Relaxed surfaces of Y2ScNO3 (R3m)

Miller indices refer to the conventional cell with roughly a = 3.6 Å, c = 26.8 Å. A slab's termination, or an adsorbate's site, needn't be the most stable one. Unless it was free, the lattice is the bulk crystal's, which may come from another functional.

A (0001) slab (2 N, 6 O, 2 Sc and 4 Y atoms), relaxed in r2SCAN with the first 5 atoms held:
14
Lattice="3.699 0 0 -1.8495 3.2035 0 0 0 30.579" pbc="T T F"
O 0 2.136 11.986
Sc 0 2.136 14
N 0 0 14.216
O 0 2.136 16.363
Y 0 0 16.596
O 0 0 7.598
Y 1.85 1.068 8.019
O 1.85 1.068 10.095
Y 0 0 11.315
O 0 0 18.709
Y 0 2.136 19.933
O 1.85 1.068 20.59
Sc 1.85 1.068 22.576
N 0 2.136 22.578

A (10-14) slab (4 N, 12 O, 4 Sc and 8 Y atoms), relaxed in r2SCAN with the first 11 atoms held:
28
Lattice="3.699 0 0 0 9.7035 0 0 0 26.917" pbc="T T F"
N 1.85 4.246 11.574
O 0 6.644 11.588
O 0 0.06 12.437
Sc 0 4.522 12.628
Y 1.85 1.534 12.903
Y 0 7.793 13.403
O 0 2.714 13.514
N 0 5.656 14.45
O 1.85 8.054 14.464
O 1.85 1.47 15.313
Sc 1.85 5.932 15.504
Y 0 4.507 7.611
O 1.85 5.254 8.444
N 0 2.891 8.815
O 1.85 8.419 9.804
Sc 1.85 3.064 9.854
Y 0 9.701 10.263
Y 1.85 6.354 10.455
O 1.85 1.289 10.674
Y 0 2.886 15.856
O 1.85 4.118 16.291
Y 1.85 9.267 16.47
N 1.85 6.919 17.312
O 0 9.172 17.519
O 0 3.017 18.047
Sc 0 7.161 18.232
Y 1.85 4.279 18.488
O 0 5.503 19.246
